Relaxed point defects in MgHfN2 (I41/amd)

Each is one defect in a periodic cell, named by the atoms that it adds and removes. Nearby atoms may have rearranged, and its site needn't be the most stable one. Unless it was free, the lattice is the bulk crystal's, which may come from another functional.

Li in place of one Mg atom (Hf20LiMg19N40, charge +1), loosely relaxed in r2SCAN:
80
Lattice="-8.8368 4.4184 0 -4.4184 -8.8368 0 4.4184 0 9.1421" pbc="T T T"
N -3.012 -5.521 0.466
N -2.233 -1.156 1.033
N -6.589 -1.086 1.041
N -6.652 3.341 1.04
Mg -8.859 -5.503 1.144
N -6.709 -5.512 1.088
Hf -11.157 -3.318 1.075
Hf -2.308 -3.32 1.07
Mg -8.656 -1.1 1.094
Mg -0.027 -1.148 1.136
Hf -6.594 1.104 1.138
Hf -2.182 1.117 1.149
Hf -6.567 -3.322 1.162
N -8.901 -3.21 1.219
Mg -4.408 -1.08 1.173
N -8.882 1.016 1.212
N -4.428 1.104 1.236
N -4.464 -7.854 1.268
N -4.454 -3.211 1.268
Li -4.651 -5.527 1.369
N -2.212 -3.401 3.26
N -6.624 -3.316 3.331
N -11.058 -3.238 3.269
N -6.626 1.108 3.315
N -2.203 1.112 3.33
Hf -4.426 -7.709 3.415
Mg -6.638 -5.517 3.416
Hf -4.409 -3.35 3.417
Hf -8.875 -3.318 3.384
Hf -0.025 -3.309 3.393
Mg -6.592 -1.108 3.436
Mg -2.192 -1.12 3.375
Hf -4.411 1.118 3.424
Mg -6.64 3.321 3.403
N -8.857 -5.499 3.511
N -4.383 -1.099 3.528
N -0.005 -1.139 3.52
N -4.413 -5.527 3.589
N -8.836 -1.109 3.553
Mg -2.233 -5.529 3.659
N -8.825 -3.293 5.621
N -4.375 -3.315 5.62
N 0.018 -3.342 5.624
Hf -8.779 -1.108 5.621
Hf -4.296 -1.116 5.641
N -4.391 1.112 5.6
N 0.026 1.1 5.623
Hf -4.436 -5.53 5.735
Mg -6.609 -3.328 5.681
N -6.615 -1.108 5.727
Hf 0.038 -1.107 5.698
Mg -6.604 1.125 5.68
Mg -2.188 1.112 5.707
Hf -4.413 3.336 5.708
Mg -2.186 -7.719 5.797
N -6.604 -5.529 5.809
Mg -2.169 -3.336 5.806
N -2.18 -1.118 5.806
N 2.224 -1.085 5.79
N -2.135 -5.528 5.894
Hf -6.453 -1.108 7.813
N -4.374 -5.526 7.938
N -4.368 -1.109 7.916
N 0.025 -1.104 7.887
N -4.396 3.316 7.892
Hf -6.637 -5.514 7.988
N -6.572 -3.35 8.036
Mg -4.391 -3.32 8.023
Mg 0.044 -3.339 8.043
Hf -2.132 -1.101 8.002
Hf 2.23 -1.121 7.985
N -6.569 1.132 8.025
Mg -4.386 1.111 7.982
Mg 0.02 1.101 8.011
N -2.172 -7.719 8.108
Mg 0.029 -7.718 8.054
Hf -2.254 -5.525 8.086
N -2.167 -3.33 8.104
N -2.184 1.1 8.09
N 0.274 -5.531 8.344

Li in place of one Mg atom (Hf40LiMg39N80, charge -1), relaxed in r2SCAN:
160
Lattice="8.8368 4.4184 -9.1421 4.4184 -8.8368 -9.1421 -4.4184 8.8368 -9.1421" pbc="T T T"
N 6.632 5.532 -24.094
Mg 6.631 3.318 -24
N 8.838 3.309 -23.893
N 8.839 1.102 -21.807
Mg 6.628 1.105 -21.711
Hf 4.409 3.315 -21.707
Hf 8.839 3.323 -21.716
Mg 6.629 5.524 -21.71
N 6.631 3.316 -21.617
N 6.625 7.732 -21.603
N 8.833 -1.105 -19.529
N 4.423 3.314 -19.529
N 8.84 3.309 -19.52
N 4.416 7.73 -19.52
Hf 6.629 -1.104 -19.431
Hf 11.074 -1.106 -19.415
Mg 4.414 1.108 -19.422
Mg 8.842 1.101 -19.422
Hf 2.181 3.315 -19.416
Hf 6.626 3.312 -19.431
Mg 4.413 5.519 -19.419
Hf 6.625 7.732 -19.42
Mg 4.418 9.941 -19.426
N 2.2 1.108 -19.328
N 6.628 1.104 -19.33
N 6.628 5.522 -19.327
N 11.001 -1.105 -17.25
N 2.213 -1.108 -17.24
N 6.628 -1.105 -17.24
N 2.255 3.314 -17.25
N 6.628 3.314 -17.24
N 2.211 7.735 -17.24
N 6.625 7.732 -17.236
Hf 11.08 -3.282 -17.14
Mg 4.415 -1.097 -17.144
Mg 8.834 -1.104 -17.15
Hf 2.178 1.138 -17.14
Hf 6.628 1.105 -17.141
Mg 4.423 3.314 -17.15
Mg 8.842 3.306 -17.144
Hf 2.178 5.492 -17.14
Hf 6.623 5.521 -17.141
Mg 4.412 7.728 -17.138
Mg 4.419 12.146 -17.131
N 8.834 -3.318 -17.042
N 0.001 1.057 -17.031
N 4.423 1.102 -17.043
N 8.833 1.106 -17.043
N 4.422 5.527 -17.042
N 4.419 9.941 -17.042
N 2.209 -3.313 -14.953
N 6.629 -3.311 -14.953
N 2.206 1.114 -14.952
N 6.628 1.105 -14.951
N 2.206 5.514 -14.951
N 6.628 5.521 -14.953
Hf 4.419 -3.312 -14.862
Hf 8.842 -3.314 -14.862
Mg 2.205 -1.099 -14.862
Mg 6.627 -1.104 -14.855
Mg 11.055 -1.105 -14.867
Hf 0.001 1.132 -14.865
Hf 4.416 1.107 -14.864
Hf 8.84 1.102 -14.863
Mg 2.201 3.314 -14.868
Mg 6.628 3.312 -14.855
Hf 0 5.496 -14.865
Hf 4.414 5.523 -14.862
Mg 2.206 7.727 -14.858
Mg 6.625 7.731 -14.858
N 2.21 9.941 -14.949
Hf 4.418 9.943 -14.85
N 8.842 -5.52 -14.76
N 4.416 -1.102 -14.76
N 8.836 -1.104 -14.755
N 4.42 3.313 -14.755
N 8.84 3.31 -14.76
N 0 7.736 -14.751
N 4.415 7.729 -14.76
N 0.001 3.314 -14.702
N 4.419 -3.311 -12.679
N 8.836 -3.312 -12.667
N 0.002 1.102 -12.655
N 4.419 1.105 -12.667
N 8.837 1.104 -12.667
N 0 5.525 -12.655
N 4.42 5.521 -12.667
N -0.001 9.944 -12.665
Hf 4.419 -5.523 -12.581
Mg 2.211 -3.314 -12.571
Mg 6.627 -3.314 -12.572
Hf 4.418 -1.105 -12.569
Hf 8.837 -1.106 -12.57
Mg 2.21 1.106 -12.567
Mg 6.628 1.105 -12.569
Hf 0.001 3.313 -12.558
Hf 4.419 3.315 -12.569
Hf 8.839 3.314 -12.569
Mg -2.209 5.522 -12.567
Mg 2.21 5.522 -12.568
Mg 6.63 5.523 -12.572
Hf -0.001 7.723 -12.574
Hf 4.429 7.731 -12.564
N 6.63 -5.522 -12.485
N 2.211 -1.104 -12.473
N 6.627 -1.105 -12.473
N 2.213 3.314 -12.461
N 6.629 3.314 -12.473
N 2.207 7.73 -12.474
N 6.626 7.731 -12.485
N 4.419 -5.523 -10.438
N 4.419 -1.103 -10.383
N 0.001 3.314 -10.362
N 4.422 3.316 -10.377
N 8.837 3.312 -10.383
N -0.002 7.737 -10.378
Mg 4.419 -7.723 -10.269
Mg 4.419 -3.323 -10.272
Hf 2.21 -1.11 -10.277
Hf 6.626 -1.107 -10.275
Mg 0.001 1.102 -10.281
Mg 4.42 1.105 -10.284
Hf 2.212 3.313 -10.277
Hf 6.63 3.316 -10.275
Mg 0 5.525 -10.281
Mg 4.424 5.527 -10.277
Hf -2.209 7.737 -10.277
N 2.22 -3.318 -10.186
N 6.619 -3.317 -10.186
N 2.212 1.104 -10.185
N 6.628 1.105 -10.187
N -2.211 5.523 -10.185
N 2.211 5.524 -10.185
N 6.638 5.527 -10.185
N 2.207 -1.102 -8.098
N 2.213 3.313 -8.093
N 6.626 3.31 -8.098
Li 4.42 -5.515 -7.991
Hf 2.241 -3.347 -7.998
Mg 4.419 -1.101 -7.989
Hf 2.211 1.1 -7.998
Hf 6.628 1.105 -7.996
Mg 0 3.314 -7.999
Mg 4.426 3.318 -7.995
Hf -2.209 5.528 -7.998
Hf 2.215 5.525 -7.999
N 4.418 -3.27 -7.889
N 0 1.102 -7.904
N 4.419 1.105 -7.899
N 0.001 5.525 -7.904
N 2.213 -3.323 -5.81
N 2.21 1.104 -5.811
Mg 2.214 -1.11 -5.719
Hf 0 1.102 -5.719
Hf 4.42 1.103 -5.708
Mg 2.212 3.314 -5.716
N 0.001 3.314 -5.634
N 0.001 1.101 -3.537
Mg 2.208 1.105 -3.429
N 2.208 -1.106 -3.33

Al in place of one Hf atom (AlHf19Mg20N40, charge -1), loosely relaxed in r2SCAN:
80
Lattice="-8.8368 4.4184 0 -4.4184 -8.8368 0 4.4184 0 9.1421" pbc="T T T"
N -6.625 -5.527 1.048
N -11.049 -1.106 1.046
N -6.626 -1.109 1.042
N -2.207 -1.106 1.047
N -6.628 3.309 1.048
Hf -6.627 -3.319 1.139
Hf -2.209 -3.315 1.137
Mg -8.84 -1.112 1.145
Hf -6.623 1.099 1.145
Mg -8.835 -5.526 1.151
Mg -4.418 -5.541 1.203
Hf -11.094 -3.322 1.183
N -8.832 -3.321 1.238
N -4.416 -3.313 1.232
Mg -4.413 -1.105 1.16
Mg 0.001 -1.092 1.205
N -8.837 1.098 1.232
N -4.416 1.101 1.241
Hf -2.153 1.103 1.191
N -4.416 -7.736 1.334
N -6.63 -3.318 3.324
N -2.211 -3.318 3.325
N -6.625 1.1 3.326
Al -4.417 -7.73 3.426
Mg -6.606 -5.547 3.424
Mg -2.23 -5.548 3.42
N -11.063 -3.318 3.353
Hf -8.864 -3.319 3.418
Hf -4.42 -3.348 3.428
Hf -0.004 -3.292 3.427
Mg -6.629 -1.11 3.426
Mg -2.19 -1.089 3.427
Hf -4.394 1.099 3.422
N -2.192 1.102 3.354
Mg -6.649 3.329 3.424
N -8.836 -5.529 3.522
N -4.418 -5.548 3.496
N -8.838 -1.107 3.521
N -4.419 -1.114 3.523
N -0.001 -1.091 3.498
N 0.003 1.106 5.514
Mg -2.223 -7.733 5.632
N -8.833 -3.317 5.613
N -4.418 -3.316 5.609
N -0.001 -3.315 5.611
N -4.42 1.105 5.617
Mg -2.192 1.104 5.642
Hf -4.418 -5.578 5.665
Mg -6.624 -3.321 5.691
Mg -2.209 -3.317 5.706
Hf -8.835 -1.103 5.703
Hf -4.419 -1.113 5.707
Hf 0.004 -1.055 5.663
Mg -6.63 1.108 5.703
Hf -4.418 3.312 5.708
N -6.626 -5.529 5.802
N -2.21 -5.532 5.801
N -6.626 -1.11 5.807
N -2.209 -1.105 5.802
N 2.208 -1.101 5.8
N -4.416 -5.541 7.886
N -0.002 -5.53 7.896
N -4.42 -1.111 7.901
N 0.002 -1.089 7.886
N -4.418 3.316 7.897
Hf -6.625 -5.525 7.996
Hf -2.21 -5.538 7.996
Mg -8.837 -3.32 7.969
Mg -4.422 -3.328 7.996
Mg 0 -3.313 7.985
Hf -6.635 -1.119 8.003
Hf -2.202 -1.099 7.987
Hf 2.204 -1.09 7.995
Mg -4.417 1.102 7.995
Mg 0.008 1.101 8.037
N -2.199 -7.734 8.114
N -6.636 -3.323 8.104
N -2.207 -3.316 8.086
N 2.207 -3.316 8.089
N -2.204 1.102 8.094

Al in place of one Hf atom (AlHf19Mg20N40, charge +1), loosely relaxed in r2SCAN:
80
Lattice="-8.8368 4.4184 0 -4.4184 -8.8368 0 4.4184 0 9.1421" pbc="T T T"
Hf -10.898 -3.312 1.002
N -11.005 -1.084 1.007
N -6.608 -1.111 1.045
N -6.584 3.285 1.012
N -6.572 -5.554 1.069
Mg -8.822 -5.529 1.145
Hf -6.547 -3.312 1.092
Hf -2.182 -3.325 1.137
Mg -8.812 -1.093 1.137
N -2.161 -1.074 1.069
Hf -6.65 1.116 1.142
N -4.402 -3.309 1.248
Mg -4.412 -1.112 1.155
N -8.812 1.109 1.237
N -4.359 1.098 1.239
Hf -2.309 1.099 1.214
Mg -4.365 -5.562 1.281
N -8.802 -3.325 1.255
Mg 0.044 -1.07 1.268
N -4.054 -7.742 1.753
N -2.786 -7.737 2.989
N -6.632 -3.307 3.339
N -2.219 -3.333 3.322
N -6.625 1.102 3.32
Mg -6.597 -5.553 3.446
Mg -2.277 -5.573 3.374
Hf -8.645 -3.316 3.408
Hf -4.378 -3.345 3.449
Hf -0.025 -3.286 3.439
Mg -6.606 -1.089 3.426
Mg -2.205 -1.102 3.446
N -2.19 1.106 3.374
Mg -6.703 3.351 3.367
N -8.876 -5.494 3.497
N -4.462 -5.477 3.549
N -8.876 -1.152 3.496
N -4.417 -1.095 3.525
Hf -4.44 1.096 3.469
Al -4.626 -7.751 3.623
N -0.053 -1.154 3.552
N -8.88 -3.318 5.572
N -4.408 -3.305 5.636
N -0.002 -3.332 5.621
N -4.435 1.12 5.612
N -0.02 1.1 5.583
Hf -4.413 -5.555 5.682
Hf -0.019 -5.514 5.67
Mg -6.601 -3.318 5.726
Mg -2.203 -3.323 5.717
Hf -4.412 -1.117 5.713
Hf -0.002 -1.087 5.689
Mg -6.641 1.114 5.703
Mg -2.222 1.105 5.709
Hf -4.441 3.318 5.686
Mg -2.256 -7.737 5.842
N -2.215 -5.565 5.799
N -6.64 -5.524 5.795
N -6.635 -1.109 5.788
N -2.216 -1.11 5.818
N 2.199 -1.074 5.804
Mg -8.816 -3.317 7.795
N 0.008 -5.552 7.878
N -4.401 -5.536 7.897
Mg -4.377 -3.329 7.912
N -4.41 -1.107 7.893
N 0.017 -1.094 7.906
N -4.411 3.338 7.886
Hf -6.632 -5.56 7.971
Hf -2.188 -5.547 8.016
N -6.645 -3.319 8.04
Mg 0.014 -3.315 7.967
Hf -6.641 -1.069 7.97
Hf -2.202 -1.094 7.99
Hf 2.222 -1.099 8.026
Mg -4.42 1.109 7.987
Mg -0.006 1.1 8.001
N -2.156 -7.734 8.137
N -2.189 -3.332 8.095
N 2.211 -3.303 8.088
N -2.208 1.094 8.086

Sb in place of one Hf atom (Hf19Mg20N40Sb, charge +1), loosely relaxed in r2SCAN:
80
Lattice="-8.8368 4.4184 0 -4.4184 -8.8368 0 4.4184 0 9.1421" pbc="T T T"
N -6.631 -5.527 1.043
N -11.045 -1.107 1.043
N -6.627 -1.107 1.04
N -2.209 -1.104 1.04
N -6.624 3.312 1.04
Mg -4.418 -5.525 1.145
Hf -11.021 -3.314 1.117
Hf -6.622 -3.316 1.14
Hf -2.209 -3.316 1.141
Mg -8.837 -1.104 1.141
Mg -4.419 -1.11 1.144
Hf -6.635 1.101 1.137
Hf -2.227 1.104 1.118
Mg -8.835 3.313 1.142
Mg -8.836 -5.524 1.15
N -8.848 -3.316 1.248
N -4.422 -3.316 1.235
N -8.832 1.101 1.236
N -4.405 1.099 1.24
N -4.417 -7.734 1.298
N -6.64 -3.317 3.333
N -2.21 -3.316 3.329
N -6.614 1.102 3.329
Sb -4.417 -7.737 3.424
N -2.242 -7.735 3.364
Mg -6.629 -5.527 3.427
Mg -2.209 -5.525 3.424
Hf -8.83 -3.319 3.432
Hf -4.418 -3.31 3.419
Mg -6.628 -1.109 3.426
Mg -2.208 -1.111 3.426
Hf -8.841 1.091 3.418
Hf -4.428 1.099 3.426
N -2.174 1.1 3.36
Mg -6.624 3.309 3.426
N -4.42 -5.563 3.485
N -8.836 -5.528 3.52
N -8.837 -1.096 3.519
N -4.417 -1.123 3.517
N 0.003 -1.074 3.487
N -8.836 -3.311 5.616
N -4.42 -3.33 5.604
N 0.002 -3.301 5.603
N -4.416 1.099 5.609
N 0.003 1.103 5.552
Mg -2.208 -7.735 5.702
Hf -4.417 -5.506 5.731
Mg -6.629 -3.315 5.704
Mg -2.208 -3.315 5.703
Hf -8.832 -1.107 5.71
Hf -4.416 -1.105 5.713
Hf 0.004 -1.131 5.729
Mg -6.624 1.101 5.706
Mg -2.206 1.1 5.703
Hf -4.416 3.307 5.706
N -6.626 -5.527 5.805
N -2.21 -5.525 5.808
N -6.626 -1.109 5.81
N -2.207 -1.112 5.806
N 2.209 -1.109 5.806
N -4.417 -5.537 7.881
N -0.003 -5.527 7.898
Mg -8.836 -3.318 7.946
N -4.42 -1.111 7.896
N 0.002 -1.096 7.882
N -4.416 3.315 7.898
Hf -6.636 -5.537 7.994
Hf -2.201 -5.518 7.998
Mg -4.418 -3.317 7.996
Mg 0 -3.321 8.009
Hf -6.631 -1.1 7.996
Hf -2.22 -1.109 7.997
Hf 2.22 -1.114 7.995
Mg -4.418 1.098 7.994
Mg -0.002 1.099 8.034
N -2.203 -7.737 8.106
N -6.636 -3.321 8.108
N -2.211 -3.32 8.097
N 2.209 -3.317 8.094
N -2.203 1.1 8.09

Si in place of one N atom (Hf20Mg20N39Si, charge -1), relaxed in r2SCAN:
80
Lattice="-8.8368 4.4184 0 -4.4184 -8.8368 0 4.4184 0 9.1421" pbc="T T T"
Si -4.416 -7.737 1.044
N -6.697 -5.492 1.041
N -10.972 -1.075 1.034
N -2.28 -1.138 1.034
N -6.559 3.278 1.038
Mg -8.835 -5.523 1.146
Hf -10.86 -3.296 1.133
Hf -6.623 -3.32 1.148
Hf -2.209 -3.316 1.143
Mg -8.802 -1.074 1.149
N -6.628 -1.107 1.051
Mg -4.45 -1.139 1.143
Hf -6.63 1.105 1.145
Hf -2.391 1.085 1.135
Mg -4.417 -5.374 1.182
N -4.421 -3.306 1.248
N -8.835 1.09 1.241
Mg -8.835 3.16 1.168
N -8.768 -3.302 1.281
N -4.486 1.08 1.272
N -2.206 -3.314 3.338
Mg -6.628 -5.54 3.427
Mg -2.203 -5.535 3.43
N -10.993 -3.31 3.399
N -6.605 -3.314 3.362
Hf 0.003 -3.31 3.449
Mg -6.626 -1.108 3.443
Mg -2.213 -1.099 3.423
N -6.645 1.105 3.354
N -2.261 1.103 3.391
Mg -6.63 3.323 3.42
Hf -4.422 -7.729 3.46
N -8.836 -5.527 3.53
Hf -8.828 -3.317 3.461
Hf -4.418 -3.316 3.457
N -8.823 -1.104 3.532
N -4.428 -1.106 3.536
Hf -4.431 1.096 3.451
N -4.415 -5.486 3.559
N -0.005 -1.145 3.553
N -8.819 -3.32 5.641
N -4.399 -3.306 5.634
N -0.004 -3.316 5.635
N -4.435 1.094 5.632
Mg -2.218 -7.735 5.693
Hf -4.415 -5.538 5.719
Hf 0.001 -5.499 5.708
Mg -6.603 -3.317 5.71
Mg -2.206 -3.314 5.712
Hf -4.415 -1.106 5.721
Hf 0 -1.098 5.712
Mg -6.632 1.105 5.72
Mg -2.218 1.102 5.693
N -0.012 1.1 5.664
Hf -4.417 3.286 5.712
N -6.626 -5.531 5.807
N -2.207 -5.526 5.806
N -6.624 -1.106 5.806
N -2.212 -1.107 5.809
N 2.205 -1.109 5.806
Mg -8.833 -3.32 7.774
N -4.417 -5.518 7.901
N 0.003 -5.484 7.864
Mg -4.384 -3.315 7.932
N -4.404 -1.097 7.899
N -0.016 -1.125 7.906
Mg -0.031 1.098 7.936
N -4.418 3.268 7.859
Hf -6.622 -5.515 8.004
Hf -2.207 -5.538 8.006
N -6.529 -3.311 8.049
Mg -0.003 -3.308 7.968
Hf -6.628 -1.109 8.001
Hf -2.205 -1.105 7.998
Hf 2.205 -1.102 7.999
Mg -4.418 1.093 7.972
N -2.301 -7.74 8.05
N -2.209 -3.315 8.095
N 2.208 -3.316 8.088
N -2.209 1.099 8.095

Si in place of one N atom (Hf20Mg20N39Si, charge +1), loosely relaxed in r2SCAN:
80
Lattice="-8.8368 4.4184 0 -4.4184 -8.8368 0 4.4184 0 9.1421" pbc="T T T"
Si -4.224 -7.737 0.76
N -6.662 -5.49 1.033
N -6.603 -1.105 1.047
N -2.255 -1.137 1.023
Mg -8.803 -5.54 1.14
Hf -6.563 -3.305 1.134
N -10.947 -1.054 1.108
Mg -8.778 -1.059 1.145
Mg -4.418 -1.125 1.132
Hf -2.338 1.08 1.079
N -6.532 3.257 1.103
Hf -2.195 -3.318 1.165
Hf -6.609 1.111 1.157
N -4.429 1.078 1.228
Mg -8.857 3.154 1.245
Mg -4.425 -5.367 1.253
Hf -10.731 -3.276 1.341
N -8.72 -3.3 1.256
N -4.403 -3.296 1.272
N -8.82 1.09 1.251
N -2.155 1.101 3.238
N -6.594 1.086 3.346
Hf -4.392 -7.724 3.425
Mg -6.609 -5.55 3.37
N -10.993 -3.308 3.414
N -6.597 -3.306 3.356
N -2.192 -3.298 3.362
Mg -6.604 -1.097 3.409
Mg -2.201 -1.093 3.43
Hf -8.819 1.099 3.445
Hf -4.425 1.079 3.438
Mg -6.603 3.297 3.432
N -8.796 -5.541 3.526
N -4.418 -5.488 3.542
Mg -2.192 -5.504 3.465
Hf -8.724 -3.32 3.506
Hf -4.375 -3.295 3.459
N -8.795 -1.1 3.536
N -4.41 -1.102 3.549
N 0.012 -1.131 3.526
Mg -2.254 -7.726 5.643
N -8.832 -3.322 5.591
Mg -6.619 -3.317 5.569
N 0.012 -3.307 5.619
N -4.404 1.079 5.612
N -0.021 1.12 5.594
Hf -4.452 -5.514 5.73
Hf -0.006 -5.47 5.704
N -4.433 -3.305 5.656
Mg -2.202 -3.3 5.711
Hf 0.003 -1.1 5.692
Mg -6.628 1.088 5.726
Mg -2.204 1.104 5.746
Hf -4.418 3.246 5.702
N -2.217 -5.51 5.799
Hf -4.44 -1.118 5.754
N -2.211 -1.097 5.816
N 2.204 -1.123 5.787
N -6.637 -5.487 5.856
N -6.633 -1.153 5.866
Mg -0.224 -7.746 7.59
N -4.468 3.232 7.847
N -0.041 -5.454 7.853
N -4.474 -5.44 7.921
N -4.452 -1.161 7.938
N -0.021 -1.11 7.888
N -2.319 -7.73 7.997
Hf -2.197 -5.512 7.994
Mg -4.281 -3.307 7.978
Mg -0.007 -3.298 7.956
Hf -2.181 -1.096 7.997
Hf 2.198 -1.135 7.986
Mg -4.438 1.069 8.012
Mg -0.031 1.114 7.954
Hf -6.692 -5.524 8.08
N 2.179 -3.352 8.105
N -2.184 -3.297 8.095
Hf -6.698 -1.098 8.072
N -2.231 1.124 8.097
N -7.191 -3.316 8.53

Si in place of one N atom (Hf20Mg20N39Si, charge +3), loosely relaxed in r2SCAN:
80
Lattice="-8.8368 4.4184 0 -4.4184 -8.8368 0 4.4184 0 9.1421" pbc="T T T"
Si -4.092 -8.277 0.192
N -6.605 -5.532 1.039
Mg -4.434 -5.448 1.082
Hf -6.566 -3.292 1.14
N -11.065 -1.124 1.106
N -6.6 -1.118 1.055
Mg -4.408 -1.109 1.15
N -2.171 -1.097 1.064
Hf -2.325 1.123 1.082
N -6.504 3.217 1.114
Mg -8.796 -5.54 1.175
N -8.768 -3.327 1.244
Hf -2.209 -3.317 1.158
Mg -8.789 -1.078 1.153
Hf -6.585 1.102 1.177
N -4.388 1.081 1.247
Hf -10.787 -3.273 1.316
N -4.402 -3.302 1.25
N -8.833 1.041 1.26
Mg 0.017 -1.368 1.462
N -2.156 1.097 3.247
N -6.606 -3.311 3.341
Mg -6.598 -5.551 3.374
Mg -2.225 -5.521 3.445
N -11.051 -3.317 3.369
Hf -4.383 -3.299 3.436
N -2.201 -3.31 3.35
Mg -6.596 -1.1 3.424
Mg -2.212 -1.099 3.448
N -6.586 1.086 3.354
Hf -4.431 -7.743 3.527
N -4.429 -5.552 3.501
Hf -8.723 -3.31 3.488
N -8.81 -1.1 3.523
N 0.015 -1.13 3.545
Hf -8.825 1.054 3.455
Hf -4.412 1.075 3.469
Mg -6.594 3.292 3.453
N -8.791 -5.529 3.578
N -4.404 -1.102 3.562
N -8.85 -3.298 5.547
Mg -2.289 -7.725 5.61
Mg -6.633 -3.305 5.629
N -4.443 -3.312 5.633
N 0.01 -3.299 5.616
N -0.042 1.105 5.577
Hf -4.451 -5.472 5.711
Hf 0 -5.418 5.672
Mg -2.223 -3.293 5.709
Hf -0.015 -1.131 5.715
N -4.401 1.127 5.664
Hf -4.401 3.303 5.694
N -2.227 -5.51 5.794
N -6.632 -1.13 5.849
Hf -4.434 -1.112 5.759
N -2.208 -1.107 5.831
N 2.233 -1.112 5.833
Mg -6.604 1.12 5.751
Mg -2.225 1.113 5.783
N -6.641 -5.494 5.881
Mg -0.36 -7.481 7.44
N -0.042 -5.431 7.845
N -4.459 -5.455 7.904
N -4.464 -1.148 7.943
N -0.016 -1.098 7.91
N -2.371 -7.697 7.992
Hf -2.257 -5.472 7.977
Mg -4.349 -3.299 8.02
Mg -0.005 -3.291 7.984
Hf -6.688 -1.09 8.026
Hf -2.207 -1.103 8.016
Hf 2.158 -1.071 8.006
Mg -0.042 1.109 7.952
Hf -6.596 -5.55 8.078
N -2.211 -3.297 8.104
N 2.214 -3.312 8.113
Mg -4.431 1.064 8.073
N -2.238 1.119 8.102
N -4.429 3.56 8.103
N -6.993 -3.31 8.354

Si in place of one N atom (Hf20Mg20N39Si, atomic moments summing to 0.6 μB), relaxed in r2SCAN:
80
Lattice="-8.8368 4.4184 0 -4.4184 -8.8368 0 4.4184 0 9.1421" pbc="T T T"
Si -4.409 -7.749 1.026
N -6.689 -5.503 1.044
N -10.969 -1.077 1.044
N -2.285 -1.142 1.037
N -6.564 3.282 1.049
Hf -6.614 -3.319 1.145
Hf -2.209 -3.317 1.149
N -6.627 -1.11 1.05
Mg -4.453 -1.145 1.141
Hf -6.637 1.099 1.144
Hf -2.425 1.076 1.128
Mg -8.835 -5.527 1.157
Mg -4.41 -5.365 1.156
Hf -10.822 -3.287 1.156
Mg -8.797 -1.071 1.151
N -8.835 1.085 1.246
Mg -8.843 3.142 1.22
N -8.762 -3.306 1.283
N -4.421 -3.307 1.251
N -4.49 1.079 1.27
N -2.205 -3.317 3.342
N -2.236 1.099 3.346
Mg -6.623 -5.546 3.415
Mg -2.202 -5.535 3.432
N -10.992 -3.311 3.389
N -6.604 -3.316 3.361
Mg -6.624 -1.112 3.445
Mg -2.214 -1.103 3.429
N -6.634 1.099 3.352
Mg -6.623 3.319 3.422
Hf -4.41 -7.738 3.478
N -8.831 -5.533 3.537
N -4.416 -5.509 3.54
Hf -8.805 -3.32 3.473
Hf -4.416 -3.314 3.45
Hf 0.001 -3.322 3.452
N -8.817 -1.106 3.537
N -4.426 -1.11 3.541
N 0.001 -1.148 3.549
Hf -4.451 1.087 3.46
N -8.819 -3.32 5.632
N -4.409 -3.317 5.636
N 0 -3.319 5.635
N -4.421 1.096 5.631
N -0.005 1.096 5.631
Mg -2.213 -7.737 5.681
Hf -4.419 -5.524 5.72
Hf 0.002 -5.496 5.708
Mg -6.606 -3.32 5.7
Mg -2.207 -3.317 5.711
Hf -4.416 -1.112 5.728
Hf 0.004 -1.117 5.711
Mg -6.629 1.102 5.727
Mg -2.215 1.1 5.701
Hf -4.412 3.28 5.709
N -6.626 -5.533 5.813
N -2.208 -5.529 5.806
N -6.623 -1.11 5.814
N -2.21 -1.109 5.808
N 2.209 -1.114 5.809
Mg -8.857 -3.305 7.728
N -4.421 -5.521 7.894
N 0.001 -5.491 7.871
Mg -4.386 -3.316 7.937
N -4.408 -1.106 7.902
N -0.014 -1.119 7.901
Mg -0.033 1.096 7.931
N -4.42 3.299 7.883
Hf -6.631 -5.517 8.019
Hf -2.209 -5.533 8.005
Mg -0.003 -3.307 7.965
Hf -6.629 -1.1 8.007
Hf -2.204 -1.107 7.996
Hf 2.207 -1.108 8.002
Mg -4.417 1.092 7.984
N -2.283 -7.741 8.061
N -6.579 -3.315 8.097
N -2.208 -3.318 8.097
N 2.211 -3.319 8.091
N -2.211 1.1 8.095
